Relaxed structures from a DFT study of the fcc Cu(111) / ThSi2-type LaSi2(100) junction

They can include metastable forms and reference structures, such as a clean host or a free molecule. Learned potentials proposed many of the starting structures, and made any amorphous part.

The stack (108 Cu, 20 La and 40 Si atoms), relaxed in r2SCAN under constraints:
168
Lattice="8.9345 0 0 -0.3506 13.5281 0 0 0 33" pbc="T T F"
Cu 3.523 0.268 6.5
Cu 5.944 0.883 6.5
Cu 8.365 1.498 6.5
Cu 1.851 2.113 6.5
Cu 4.272 2.727 6.5
Cu 6.693 3.342 6.5
Cu 0.179 3.957 6.5
Cu 2.6 4.572 6.5
Cu 5.02 5.187 6.5
Cu 7.441 5.802 6.5
Cu 0.927 6.417 6.5
Cu 3.348 7.032 6.5
Cu 5.769 7.647 6.5
Cu 8.19 8.262 6.5
Cu 1.676 8.877 6.5
Cu 4.097 9.491 6.5
Cu 6.517 10.106 6.5
Cu 0.004 10.721 6.5
Cu 2.424 11.336 6.5
Cu 4.845 11.951 6.5
Cu 7.266 12.566 6.5
Cu 0.752 13.181 6.5
Cu 7.361 0.46 8.569
Cu 0.847 1.075 8.569
Cu 3.268 1.69 8.569
Cu 5.689 2.305 8.569
Cu 8.109 2.92 8.569
Cu 1.596 3.535 8.569
Cu 4.016 4.15 8.569
Cu 6.437 4.765 8.569
Cu -0.077 5.38 8.569
Cu 2.344 5.994 8.569
Cu 4.765 6.609 8.569
Cu 7.186 7.224 8.569
Cu 0.672 7.839 8.569
Cu 3.093 8.454 8.569
Cu 5.513 9.069 8.569
Cu 7.934 9.684 8.569
Cu 1.42 10.299 8.569
Cu 3.841 10.914 8.569
Cu 6.262 11.529 8.569
Cu -0.252 12.144 8.569
Cu 2.169 12.758 8.569
Cu 4.589 13.373 8.569
Cu 2.27 0.653 10.64
Cu 7.115 1.893 10.634
Cu 0.595 2.485 10.65
Cu 3.017 3.108 10.65
Cu 5.436 3.74 10.646
Cu 7.861 4.34 10.633
Cu 1.34 4.929 10.632
Cu 8.59 6.778 10.607
Cu 2.083 7.388 10.588
Cu 4.495 8.032 10.633
Cu 6.907 8.65 10.627
Cu 0.398 9.261 10.592
Cu 2.849 9.898 10.592
Cu 5.261 10.51 10.621
Cu 7.668 11.133 10.632
Cu 1.172 11.735 10.623
Cu 3.594 12.364 10.632
Cu 6.021 12.97 10.644
Cu 8.776 0.035 10.663
Cu 4.695 1.289 10.652
Cu 3.762 5.561 10.654
Cu 6.165 6.177 10.651
Cu 1.852 8.833 12.532
Cu 1.07 6.328 12.648
Cu 8.308 8.181 12.621
Cu 0.132 10.675 12.627
Cu 3.702 0.254 12.733
Cu 6.142 0.861 12.715
Cu 8.523 1.43 12.74
Cu 2.019 2.061 12.72
Cu 4.441 2.732 12.744
Cu 6.854 3.308 12.697
Cu 0.329 3.897 12.734
Cu 2.755 4.53 12.736
Cu 7.574 5.748 12.706
Cu 3.501 7.002 12.702
Cu 5.892 7.578 12.711
Cu 4.275 9.484 12.669
Cu 6.676 10.1 12.702
Cu 2.614 11.323 12.669
Cu 5.028 11.923 12.685
Cu 0.925 13.127 12.728
Cu 5.133 5.168 12.798
Cu 7.403 12.522 12.823
Cu 0.884 7.84 14.525
Cu 1.558 10.211 14.541
Cu 6.507 4.686 14.741
Cu 2.498 6.07 14.742
Cu 3.254 8.518 14.686
Cu 5.677 9.025 14.688
Cu 8.106 9.536 14.692
Cu 4.905 13.311 14.715
Cu 1.09 1.001 14.792
Cu 3.465 1.679 14.814
Cu 5.865 2.251 14.787
Cu 8.267 2.837 14.799
Cu 1.709 3.516 14.794
Cu 0.04 5.358 14.814
Cu 7.276 7.147 14.809
Cu 4.093 10.898 14.799
Cu -0.058 11.965 14.758
Cu 2.413 12.697 14.822
Cu 7.631 0.361 14.98
Cu 4.101 4.166 14.966
Si 4.765 1.632 16.819
Si 6.964 2.936 16.801
Si 2.529 5.041 16.781
Si 7.215 5.299 16.817
Si 4.166 12.799 16.81
Si -0.087 13.028 16.784
Si 0.235 1.829 16.86
Si 2.556 2.715 16.868
La 4.723 7.239 16.917
La 6.648 10.835 16.915
La 0.321 7.41 17.211
La 2.13 10.672 17.218
La 2.53 0.561 19.048
La 6.984 0.623 19.043
La 4.743 3.932 19.05
La 0.265 3.988 19.044
Si 2.523 6.11 19.05
Si -0.084 11.968 19.048
Si 6.906 6.218 19.059
Si 6.787 8.529 19.079
Si 4.591 9.552 19.078
Si 4.474 11.864 19.055
Si 2.492 8.415 19.179
Si -0.048 9.663 19.177
Si 0.283 1.778 21.211
Si 4.757 1.761 21.223
Si 2.511 2.772 21.212
Si 6.971 2.789 21.221
Si 2.454 5.087 21.244
Si 6.919 5.106 21.238
Si -0.012 12.991 21.243
Si 4.46 12.972 21.237
La 0.188 7.344 21.252
La 4.66 7.329 21.264
La 2.255 10.735 21.253
La 6.718 10.749 21.264
La 2.57 0.577 23.385
La 7.037 0.577 23.385
La 0.224 3.972 23.385
La 4.691 3.972 23.385
Si 2.422 6.195 23.385
Si 6.889 6.195 23.385
Si 2.351 8.518 23.385
Si 6.818 8.518 23.385
Si 0.092 9.56 23.385
Si 4.559 9.56 23.385
Si 0.022 11.883 23.385
Si 4.489 11.883 23.385
Si 0.293 1.753 25.572
Si 4.76 1.753 25.572
Si 2.501 2.795 25.572
Si 6.968 2.795 25.572
Si 2.43 5.119 25.572
Si 6.898 5.119 25.572
La 0.161 7.341 25.572
La 4.628 7.341 25.572
La 2.282 10.736 25.572
La 6.75 10.736 25.572
Si 0.013 12.959 25.572
Si 4.48 12.959 25.572

The stack (107 Cu, 20 La and 40 Si atoms), relaxed in r2SCAN under constraints:
167
Lattice="8.9345 0 0 -0.3506 13.5281 0 0 0 33" pbc="T T F"
Cu 3.523 0.268 6.5
Cu 5.944 0.883 6.5
Cu 8.365 1.498 6.5
Cu 1.851 2.113 6.5
Cu 4.272 2.727 6.5
Cu 6.693 3.342 6.5
Cu 0.179 3.957 6.5
Cu 2.6 4.572 6.5
Cu 5.02 5.187 6.5
Cu 7.441 5.802 6.5
Cu 0.927 6.417 6.5
Cu 3.348 7.032 6.5
Cu 5.769 7.647 6.5
Cu 8.19 8.262 6.5
Cu 1.676 8.877 6.5
Cu 4.097 9.491 6.5
Cu 6.517 10.106 6.5
Cu 0.004 10.721 6.5
Cu 2.424 11.336 6.5
Cu 4.845 11.951 6.5
Cu 7.266 12.566 6.5
Cu 0.752 13.181 6.5
Cu 7.361 0.46 8.569
Cu 0.847 1.075 8.569
Cu 3.268 1.69 8.569
Cu 5.689 2.305 8.569
Cu 8.109 2.92 8.569
Cu 1.596 3.535 8.569
Cu 4.016 4.15 8.569
Cu 6.437 4.765 8.569
Cu -0.077 5.38 8.569
Cu 2.344 5.994 8.569
Cu 4.765 6.609 8.569
Cu 7.186 7.224 8.569
Cu 0.672 7.839 8.569
Cu 3.093 8.454 8.569
Cu 5.513 9.069 8.569
Cu 7.934 9.684 8.569
Cu 1.42 10.299 8.569
Cu 3.841 10.914 8.569
Cu 6.262 11.529 8.569
Cu -0.252 12.144 8.569
Cu 2.169 12.758 8.569
Cu 4.589 13.373 8.569
Cu 8.763 0.009 10.635
Cu 2.249 0.628 10.611
Cu 7.091 1.832 10.603
Cu 0.56 2.494 10.622
Cu 3.016 3.126 10.606
Cu 5.42 3.713 10.607
Cu 7.855 4.358 10.592
Cu 1.344 4.972 10.627
Cu 3.764 5.601 10.615
Cu 6.195 6.219 10.614
Cu 8.63 6.831 10.609
Cu 2.108 7.435 10.637
Cu 6.942 8.66 10.632
Cu 0.433 9.27 10.646
Cu 7.677 11.105 10.631
Cu 1.163 11.698 10.63
Cu 5.98 12.936 10.649
Cu 4.648 1.248 10.678
Cu 4.53 8.067 10.65
Cu 2.845 9.885 10.671
Cu 5.25 10.503 10.652
Cu 3.568 12.339 10.681
Cu 6.89 3.247 12.546
Cu 2.02 2.076 12.56
Cu 5.194 5.146 12.606
Cu 7.67 5.822 12.612
Cu 6.046 0.815 12.725
Cu 8.521 1.388 12.722
Cu 0.345 3.932 12.677
Cu 2.797 4.55 12.657
Cu 1.127 6.392 12.706
Cu 3.553 7.044 12.7
Cu 5.963 7.632 12.744
Cu 8.361 8.228 12.709
Cu 6.643 10.067 12.695
Cu 0.126 10.677 12.724
Cu 7.371 12.506 12.716
Cu 0.887 13.082 12.665
Cu 4.414 2.659 12.751
Cu 1.847 8.834 12.752
Cu 4.247 9.49 12.79
Cu 2.561 11.28 12.787
Cu 4.934 11.931 12.773
Cu 3.62 0.236 12.88
Cu 6.723 4.694 14.429
Cu 1.333 1.029 14.608
Cu 1.901 3.392 14.613
Cu 6.014 2.39 14.678
Cu 8.423 2.829 14.742
Cu 2.607 5.957 14.703
Cu 5.015 6.477 14.722
Cu 6.272 11.472 14.73
Cu 7.357 0.399 14.803
Cu 4.275 4.074 14.774
Cu 0.173 5.277 14.832
Cu 0.847 7.755 14.799
Cu 7.99 9.616 14.751
Cu 1.409 10.237 14.848
Si 2.194 12.596 14.834
Cu 7.37 7.11 14.853
Cu 3.247 8.394 14.905
Cu 5.624 9.024 14.852
Cu -0.189 12.196 14.875
Cu 3.828 10.889 15.075
La 4.502 0.956 16.679
Si -0.079 6.692 16.794
Si 0.19 9.074 16.77
Si 6.748 10.113 16.75
Si 6.776 12.499 16.756
Si 4.25 6.732 16.859
Si 4.412 9.086 16.938
Si 2.338 10.356 16.996
La 6.669 4.542 17.135
La 0.203 1.156 17.191
La 2.186 4.494 17.214
La 2.202 7.891 19.047
La 6.65 7.903 19.012
La -0.096 11.268 19.03
Si 6.508 13.473 19.013
Si 6.774 2.249 19.11
Si 4.524 3.288 19.057
Si 4.462 5.634 19.101
Si -0.028 5.695 19.08
La 4.362 11.282 19.098
Si 2.092 13.47 19.057
Si 2.363 2.252 19.191
Si 0.034 3.371 19.207
Si -0.011 6.766 21.249
Si 4.484 6.759 21.248
Si -0.072 9.082 21.2
Si 4.401 9.074 21.224
Si 2.148 10.088 21.23
Si 6.615 10.088 21.201
Si 2.073 12.403 21.239
Si 6.551 12.41 21.235
La 0.15 1.112 21.287
La 4.628 1.106 21.261
La 2.269 4.539 21.277
La 6.722 4.51 21.26
Si 2.341 2.296 23.386
Si 6.809 2.296 23.386
Si 0.083 3.338 23.386
Si 4.55 3.338 23.386
Si 0.012 5.661 23.386
Si 4.479 5.661 23.386
La 2.21 7.883 23.386
La 6.677 7.883 23.386
La -0.136 11.279 23.386
La 4.331 11.279 23.386
Si 2.061 13.501 23.386
Si 6.529 13.501 23.386
La 0.151 1.119 25.573
La 4.619 1.119 25.573
La 2.273 4.515 25.573
La 6.74 4.515 25.573
Si 0.003 6.737 25.573
Si 4.47 6.737 25.573
Si -0.068 9.06 25.573
Si 4.4 9.06 25.573
Si 2.141 10.102 25.573
Si 6.608 10.102 25.573
Si 2.07 12.425 25.573
Si 6.538 12.425 25.573

The stack (110 Cu, 20 La and 40 Si atoms, net moment 2.2 μB), relaxed in r2SCAN under constraints:
170
Lattice="8.9345 0 0 -0.3506 13.5281 0 0 0 33" pbc="T T F"
Cu 3.523 0.268 6.5
Cu 5.944 0.883 6.5
Cu 8.365 1.498 6.5
Cu 1.851 2.113 6.5
Cu 4.272 2.727 6.5
Cu 6.693 3.342 6.5
Cu 0.179 3.957 6.5
Cu 2.6 4.572 6.5
Cu 5.02 5.187 6.5
Cu 7.441 5.802 6.5
Cu 0.927 6.417 6.5
Cu 3.348 7.032 6.5
Cu 5.769 7.647 6.5
Cu 8.19 8.262 6.5
Cu 1.676 8.877 6.5
Cu 4.097 9.491 6.5
Cu 6.517 10.106 6.5
Cu 0.004 10.721 6.5
Cu 2.424 11.336 6.5
Cu 4.845 11.951 6.5
Cu 7.266 12.566 6.5
Cu 0.752 13.181 6.5
Cu 7.361 0.46 8.569
Cu 0.847 1.075 8.569
Cu 3.268 1.69 8.569
Cu 5.689 2.305 8.569
Cu 8.109 2.92 8.569
Cu 1.596 3.535 8.569
Cu 4.016 4.15 8.569
Cu 6.437 4.765 8.569
Cu -0.077 5.38 8.569
Cu 2.344 5.994 8.569
Cu 4.765 6.609 8.569
Cu 7.186 7.224 8.569
Cu 0.672 7.839 8.569
Cu 3.093 8.454 8.569
Cu 5.513 9.069 8.569
Cu 7.934 9.684 8.569
Cu 1.42 10.299 8.569
Cu 3.841 10.914 8.569
Cu 6.262 11.529 8.569
Cu -0.252 12.144 8.569
Cu 2.169 12.758 8.569
Cu 4.589 13.373 8.569
Cu 2.275 0.656 10.647
Cu 0.594 2.483 10.65
Cu 5.436 3.708 10.644
Cu 7.848 4.324 10.65
Cu 1.325 4.932 10.645
Cu 3.752 5.548 10.63
Cu 6.166 6.168 10.606
Cu 8.587 6.787 10.61
Cu 2.074 7.396 10.592
Cu 4.487 8.042 10.614
Cu 6.929 8.662 10.594
Cu 0.411 9.278 10.593
Cu 2.84 9.903 10.604
Cu 5.256 10.51 10.626
Cu 7.672 11.141 10.622
Cu 1.173 11.755 10.633
Cu 3.596 12.362 10.627
Cu 6.019 12.973 10.646
Cu 8.793 0.066 10.665
Cu 4.697 1.276 10.665
Cu 7.114 1.888 10.682
Cu 3.017 3.105 10.652
Cu 3.467 6.976 12.646
Cu 5.927 7.621 12.578
Cu 8.354 8.226 12.622
Cu 1.842 8.819 12.573
Cu 0.143 10.699 12.629
Cu 3.686 0.231 12.744
Cu 2.008 2.055 12.724
Cu 0.308 3.865 12.732
Cu 2.738 4.522 12.735
Cu 5.164 5.104 12.683
Cu 7.574 5.757 12.674
Cu 1.073 6.361 12.665
Cu 4.238 9.478 12.691
Cu 6.676 10.071 12.656
Cu 2.612 11.337 12.669
Cu 5.004 11.931 12.695
Cu 7.45 12.58 12.726
Cu 6.122 0.848 12.777
Cu 8.52 1.468 12.821
Cu 4.429 2.699 12.765
Cu 6.844 3.297 12.801
Cu 0.93 13.156 12.789
Cu 4.922 6.626 14.539
Cu 1.596 10.212 14.514
Cu 0.066 5.333 14.679
Cu 7.332 7.239 14.686
Cu 0.846 7.845 14.676
Cu 5.662 8.997 14.692
Cu 8.105 9.603 14.734
Cu 6.444 11.495 14.657
Cu 3.405 1.658 14.8
Cu 1.692 3.489 14.776
Cu 6.572 4.828 14.819
Cu 2.456 6.012 14.848
Cu 3.245 8.425 14.762
Cu -0.063 11.994 14.801
Cu 4.785 13.325 14.816
Cu 1.038 1.043 14.892
Cu 5.78 2.254 14.871
Cu 4.138 4.207 14.902
Cu 4.038 10.843 14.885
Cu 2.347 12.643 14.89
Cu 7.584 0.384 15.023
Cu 8.172 2.872 15.032
Si 4.525 1.144 16.841
Si 2.244 2.257 16.831
Si 2.275 4.637 16.813
Si 4.011 12.302 16.851
Si -0.012 1.238 17.031
Si 6.727 2.238 17.036
Si 8.523 12.438 17.032
Si 6.641 4.558 17.112
La -0.116 6.76 17.281
La 4.411 6.78 17.277
La 1.874 10.187 17.267
La 6.401 10.203 17.289
La 6.707 0.02 19.223
La 2.239 0.056 19.166
La -0.06 3.42 19.231
La 4.407 3.383 19.182
Si 2.155 5.585 19.17
Si 4.139 11.37 19.18
Si 6.603 5.626 19.299
Si 2.062 7.909 19.312
Si 6.525 7.943 19.325
Si -0.232 9.032 19.321
Si 4.224 9.049 19.319
Si 8.626 11.356 19.265
Si -0.015 1.217 21.384
Si 4.443 1.207 21.377
Si 2.198 2.23 21.376
Si 6.659 2.217 21.382
Si 2.135 4.548 21.402
Si 6.589 4.53 21.436
La -0.133 6.774 21.44
La 4.325 6.78 21.434
La 1.964 10.186 21.431
La 6.429 10.197 21.438
Si -0.296 12.431 21.425
Si 4.156 12.418 21.401
La 2.259 0.022 23.565
La 6.726 0.022 23.565
La -0.087 3.417 23.565
La 4.381 3.417 23.565
Si 2.111 5.64 23.565
Si 6.578 5.64 23.565
Si 2.04 7.963 23.565
Si 6.508 7.963 23.565
Si -0.218 9.005 23.565
Si 4.249 9.005 23.565
Si -0.289 11.328 23.565
Si 4.178 11.328 23.565
Si -0.018 1.199 25.752
Si 4.449 1.199 25.752
Si 2.191 2.241 25.752
Si 6.658 2.241 25.752
Si 2.12 4.564 25.752
Si 6.587 4.564 25.752
La -0.15 6.786 25.752
La 4.317 6.786 25.752
La 1.972 10.181 25.752
La 6.439 10.181 25.752
Si -0.298 12.404 25.752
Si 4.169 12.404 25.752

The stack (110 Cu, 20 La and 40 Si atoms, net moment 2.2 μB), relaxed in r2SCAN under constraints:
170
Lattice="8.9345 0 0 -0.3506 13.5281 0 0 0 33" pbc="T T F"
Cu 3.523 0.268 6.5
Cu 5.944 0.883 6.5
Cu 8.365 1.498 6.5
Cu 1.851 2.113 6.5
Cu 4.272 2.727 6.5
Cu 6.693 3.342 6.5
Cu 0.179 3.957 6.5
Cu 2.6 4.572 6.5
Cu 5.02 5.187 6.5
Cu 7.441 5.802 6.5
Cu 0.927 6.417 6.5
Cu 3.348 7.032 6.5
Cu 5.769 7.647 6.5
Cu 8.19 8.262 6.5
Cu 1.676 8.877 6.5
Cu 4.097 9.491 6.5
Cu 6.517 10.106 6.5
Cu 0.004 10.721 6.5
Cu 2.424 11.336 6.5
Cu 4.845 11.951 6.5
Cu 7.266 12.566 6.5
Cu 0.752 13.181 6.5
Cu 7.361 0.46 8.569
Cu 0.847 1.075 8.569
Cu 3.268 1.69 8.569
Cu 5.689 2.305 8.569
Cu 8.109 2.92 8.569
Cu 1.596 3.535 8.569
Cu 4.016 4.15 8.569
Cu 6.437 4.765 8.569
Cu -0.077 5.38 8.569
Cu 2.344 5.994 8.569
Cu 4.765 6.609 8.569
Cu 7.186 7.224 8.569
Cu 0.672 7.839 8.569
Cu 3.093 8.454 8.569
Cu 5.513 9.069 8.569
Cu 7.934 9.684 8.569
Cu 1.42 10.299 8.569
Cu 3.841 10.914 8.569
Cu 6.262 11.529 8.569
Cu -0.252 12.144 8.569
Cu 2.169 12.758 8.569
Cu 4.589 13.373 8.569
Cu 8.778 0.075 10.635
Cu 2.27 0.681 10.632
Cu 4.689 1.293 10.644
Cu 0.596 2.501 10.643
Cu 7.846 4.337 10.65
Cu 1.334 4.953 10.638
Cu 3.759 5.562 10.642
Cu 6.173 6.178 10.641
Cu 8.584 6.786 10.64
Cu 2.084 7.404 10.633
Cu 4.494 8.019 10.621
Cu 6.916 8.633 10.618
Cu 0.406 9.244 10.597
Cu 2.818 9.896 10.616
Cu 5.254 10.503 10.604
Cu 7.673 11.124 10.599
Cu 1.167 11.752 10.607
Cu 3.586 12.362 10.623
Cu 6.002 12.983 10.618
Cu 7.119 1.914 10.652
Cu 3.019 3.122 10.656
Cu 5.435 3.731 10.667
Cu 4.244 9.468 12.606
Cu 6.689 10.08 12.63
Cu 0.176 10.669 12.576
Cu 7.397 12.548 12.647
Cu 3.668 0.265 12.701
Cu 6.12 0.901 12.69
Cu 2.003 2.093 12.742
Cu 0.314 3.907 12.708
Cu 2.726 4.555 12.73
Cu 7.561 5.74 12.74
Cu 1.077 6.377 12.703
Cu 3.483 6.946 12.712
Cu 5.911 7.595 12.694
Cu 8.339 8.211 12.677
Cu 1.826 8.836 12.662
Cu 2.578 11.354 12.685
Cu 5.006 11.918 12.655
Cu 0.921 13.191 12.669
Cu 8.525 1.489 12.788
Cu 4.43 2.705 12.782
Cu 6.835 3.315 12.795
Cu 5.163 5.142 12.757
Cu -0.087 12.062 14.533
Cu 3.289 8.437 14.625
Cu 5.669 9.078 14.637
Cu 4.765 13.361 14.62
Cu 0.068 5.375 14.702
Cu 8.129 9.701 14.692
Cu 1.593 10.318 14.716
Cu 3.995 10.867 14.723
Cu 7.528 0.333 14.803
Cu 1.681 3.536 14.783
Cu 4.033 4.166 14.809
Cu 4.928 6.622 14.798
Cu 7.376 7.211 14.785
Cu 0.854 7.865 14.756
Cu 6.419 11.455 14.782
Cu 0.986 1.003 14.858
Cu 3.431 1.679 14.851
Cu 8.254 2.916 14.93
Cu 2.335 12.743 14.903
Cu 5.861 2.239 14.959
Cu 6.484 4.703 14.96
Cu 2.484 6.136 15.677
Si 0.192 6.715 16.73
Si 0.454 4.322 16.804
Si 2.468 0.89 16.874
Si 6.961 1.041 16.937
Si 2.754 3.27 16.851
Si 4.899 4.479 16.94
Si 7.072 3.368 17.011
Si 4.492 6.783 17.079
La 6.812 8.909 17.295
La 2.359 8.978 17.3
La -0.053 12.336 17.279
La 4.479 12.348 17.288
La 0.316 2.211 19.145
Si 7.033 0.006 19.231
La 4.771 2.199 19.184
La 2.425 5.538 19.194
La 6.907 5.573 19.198
Si 0.169 7.738 19.178
Si 2.214 13.522 19.19
Si 4.615 7.79 19.283
Si 0.089 10.069 19.321
Si 4.545 10.106 19.329
Si 2.267 11.209 19.345
Si 6.739 11.203 19.319
Si 2.561 1.058 21.395
Si 7.036 1.073 21.407
Si 2.486 3.37 21.38
Si 6.959 3.387 21.373
Si 0.232 4.394 21.359
Si 4.694 4.385 21.362
Si 0.166 6.712 21.404
Si 4.621 6.698 21.43
La 2.354 8.942 21.439
La 6.831 8.94 21.431
La 0.008 12.363 21.427
La 4.48 12.367 21.434
La 0.295 2.196 23.558
La 4.762 2.196 23.558
La 2.416 5.591 23.558
La 6.883 5.591 23.558
Si 0.147 7.813 23.558
Si 4.614 7.813 23.558
Si 0.076 10.136 23.558
Si 4.543 10.136 23.558
Si 2.284 11.178 23.558
Si 6.752 11.178 23.558
Si 2.214 13.501 23.558
Si 6.681 13.501 23.558
Si 2.555 1.049 25.745
Si 7.023 1.049 25.745
Si 2.485 3.372 25.745
Si 6.952 3.372 25.745
Si 0.226 4.414 25.745
Si 4.693 4.414 25.745
Si 0.155 6.737 25.745
Si 4.623 6.737 25.745
La 2.353 8.96 25.745
La 6.82 8.96 25.745
La 0.007 12.355 25.745
La 4.474 12.355 25.745

One of the parted halves (110 Cu atoms), relaxed in r2SCAN with the first 44 atoms held:
110
Lattice="8.9345 0 0 -0.3506 13.5281 0 0 0 33" pbc="T T F"
Cu 3.523 0.268 6.5
Cu 5.944 0.883 6.5
Cu 8.365 1.498 6.5
Cu 1.851 2.113 6.5
Cu 4.272 2.727 6.5
Cu 6.693 3.342 6.5
Cu 0.179 3.957 6.5
Cu 2.6 4.572 6.5
Cu 5.02 5.187 6.5
Cu 7.441 5.802 6.5
Cu 0.927 6.417 6.5
Cu 3.348 7.032 6.5
Cu 5.769 7.647 6.5
Cu 8.19 8.262 6.5
Cu 1.676 8.877 6.5
Cu 4.097 9.491 6.5
Cu 6.517 10.106 6.5
Cu 0.004 10.721 6.5
Cu 2.424 11.336 6.5
Cu 4.845 11.951 6.5
Cu 7.266 12.566 6.5
Cu 0.752 13.181 6.5
Cu 7.361 0.46 8.569
Cu 0.847 1.075 8.569
Cu 3.268 1.69 8.569
Cu 5.689 2.305 8.569
Cu 8.109 2.92 8.569
Cu 1.596 3.535 8.569
Cu 4.016 4.15 8.569
Cu 6.437 4.765 8.569
Cu -0.077 5.38 8.569
Cu 2.344 5.994 8.569
Cu 4.765 6.609 8.569
Cu 7.186 7.224 8.569
Cu 0.672 7.839 8.569
Cu 3.093 8.454 8.569
Cu 5.513 9.069 8.569
Cu 7.934 9.684 8.569
Cu 1.42 10.299 8.569
Cu 3.841 10.914 8.569
Cu 6.262 11.529 8.569
Cu -0.252 12.144 8.569
Cu 2.169 12.758 8.569
Cu 4.589 13.373 8.569
Cu 8.777 0.035 10.632
Cu 2.263 0.649 10.632
Cu 4.683 1.265 10.633
Cu 7.104 1.879 10.633
Cu 0.59 2.495 10.633
Cu 3.011 3.109 10.632
Cu 5.431 3.725 10.632
Cu 7.852 4.339 10.633
Cu 1.338 4.954 10.632
Cu 3.759 5.57 10.632
Cu 6.18 6.184 10.632
Cu 8.601 6.799 10.633
Cu 2.087 7.414 10.633
Cu 4.508 8.029 10.633
Cu 6.928 8.644 10.633
Cu 0.415 9.259 10.632
Cu 2.835 9.874 10.633
Cu 5.257 10.488 10.633
Cu 7.677 11.103 10.633
Cu 1.163 11.718 10.633
Cu 3.584 12.333 10.633
Cu 6.005 12.948 10.632
Cu 3.679 0.224 12.697
Cu 6.099 0.839 12.696
Cu 8.52 1.454 12.697
Cu 2.006 2.068 12.696
Cu 4.427 2.684 12.696
Cu 6.847 3.299 12.696
Cu 0.334 3.914 12.696
Cu 2.755 4.528 12.696
Cu 5.175 5.144 12.696
Cu 7.595 5.759 12.697
Cu 1.082 6.373 12.696
Cu 3.503 6.989 12.697
Cu 5.924 7.603 12.697
Cu 8.345 8.218 12.697
Cu 1.831 8.833 12.697
Cu 4.251 9.448 12.697
Cu 6.672 10.062 12.697
Cu 0.159 10.677 12.698
Cu 2.579 11.292 12.698
Cu 5 11.907 12.697
Cu 7.421 12.522 12.697
Cu 0.907 13.137 12.697
Cu 7.512 0.42 14.747
Cu 0.998 1.035 14.747
Cu 3.418 1.65 14.747
Cu 5.838 2.264 14.747
Cu 8.26 2.88 14.746
Cu 1.747 3.495 14.745
Cu 4.167 4.11 14.746
Cu 6.587 4.724 14.746
Cu 0.073 5.34 14.747
Cu 2.494 5.954 14.746
Cu 4.915 6.57 14.747
Cu 7.336 7.185 14.747
Cu 0.822 7.799 14.747
Cu 3.243 8.414 14.748
Cu 5.663 9.03 14.747
Cu 8.084 9.643 14.748
Cu 1.57 10.258 14.749
Cu 3.99 10.874 14.748
Cu 6.412 11.489 14.747
Cu -0.101 12.103 14.747
Cu 2.319 12.719 14.747
Cu 4.74 13.334 14.747

One of the parted halves (20 La and 40 Si atoms), relaxed in r2SCAN with the first 24 atoms held:
60
Lattice="8.9345 0 0 -0.3506 13.5281 0 0 0 33" pbc="T T F"
La 2.259 0.022 23.565
La 6.726 0.022 23.565
La -0.087 3.417 23.565
La 4.381 3.417 23.565
Si 2.111 5.64 23.565
Si 6.578 5.64 23.565
Si 2.04 7.963 23.565
Si 6.508 7.963 23.565
Si -0.218 9.005 23.565
Si 4.249 9.005 23.565
Si -0.289 11.328 23.565
Si 4.178 11.328 23.565
Si -0.018 1.199 25.752
Si 4.449 1.199 25.752
Si 2.191 2.241 25.752
Si 6.658 2.241 25.752
Si 2.12 4.564 25.752
Si 6.587 4.564 25.752
La -0.15 6.786 25.752
La 4.317 6.786 25.752
La 1.972 10.181 25.752
La 6.439 10.181 25.752
Si -0.298 12.404 25.752
Si 4.169 12.404 25.752
Si -0.017 1.222 17.069
Si 4.45 1.222 17.069
Si 2.191 2.218 17.07
Si 6.658 2.217 17.07
Si 2.127 4.532 17.132
Si 6.594 4.532 17.132
Si -0.305 12.435 17.132
Si 4.162 12.435 17.132
La -0.132 6.616 17.302
La 4.335 6.616 17.303
La 1.954 10.352 17.302
La 6.421 10.352 17.303
Si 2.042 7.956 19.2
Si 6.509 7.956 19.201
Si -0.22 9.012 19.201
Si 4.247 9.012 19.201
La 2.255 0.03 19.301
La 6.722 0.03 19.301
La -0.083 3.409 19.301
La 4.385 3.409 19.301
Si 2.118 5.643 19.294
Si 6.586 5.643 19.294
Si 4.171 11.325 19.294
Si 8.638 11.325 19.294
Si -0.017 1.219 21.438
Si 4.45 1.219 21.438
Si 2.189 2.221 21.438
Si 6.657 2.221 21.438
Si 2.111 4.542 21.434
Si 6.579 4.542 21.434
La -0.145 6.802 21.407
La 4.322 6.802 21.407
La 1.967 10.166 21.407
La 6.435 10.166 21.407
Si -0.289 12.425 21.434
Si 4.178 12.425 21.434

One of the parted halves (20 La and 40 Si atoms, net moment 3.8 μB), relaxed in r2SCAN with the first 24 atoms held:
60
Lattice="8.9345 0 0 -0.3506 13.5281 0 0 0 33" pbc="T T F"
La 2.259 0.022 23.565
La 6.726 0.022 23.565
La -0.087 3.417 23.565
La 4.381 3.417 23.565
Si 2.111 5.64 23.565
Si 6.578 5.64 23.565
Si 2.04 7.963 23.565
Si 6.508 7.963 23.565
Si -0.218 9.005 23.565
Si 4.249 9.005 23.565
Si -0.289 11.328 23.565
Si 4.178 11.328 23.565
Si -0.018 1.199 25.752
Si 4.449 1.199 25.752
Si 2.191 2.241 25.752
Si 6.658 2.241 25.752
Si 2.12 4.564 25.752
Si 6.587 4.564 25.752
La -0.15 6.786 25.752
La 4.317 6.786 25.752
La 1.972 10.181 25.752
La 6.439 10.181 25.752
Si -0.298 12.404 25.752
Si 4.169 12.404 25.752
Si -0.016 1.219 17.076
Si 4.451 1.219 17.076
Si 2.189 2.221 17.076
Si 6.656 2.221 17.077
Si 2.127 4.54 17.121
Si 6.594 4.54 17.122
Si -0.305 12.429 17.122
Si 4.162 12.428 17.122
La -0.136 6.651 17.26
La 4.332 6.652 17.26
La 1.957 10.315 17.261
La 6.425 10.316 17.261
Si 2.043 7.956 19.208
Si 6.51 7.956 19.207
Si -0.221 9.011 19.207
Si 4.246 9.011 19.207
La 2.254 0.024 19.291
La 6.721 0.024 19.291
La -0.082 3.415 19.291
La 4.386 3.415 19.291
Si 2.118 5.645 19.281
Si 6.585 5.645 19.281
Si 4.171 11.322 19.282
Si 8.638 11.322 19.282
Si -0.016 1.218 21.43
Si 4.451 1.218 21.43
Si 2.189 2.222 21.43
Si 6.656 2.222 21.43
Si 2.111 4.545 21.426
Si 6.578 4.545 21.426
La -0.145 6.801 21.406
La 4.322 6.801 21.406
La 1.967 10.166 21.406
La 6.434 10.166 21.406
Si -0.289 12.422 21.426
Si 4.178 12.422 21.426
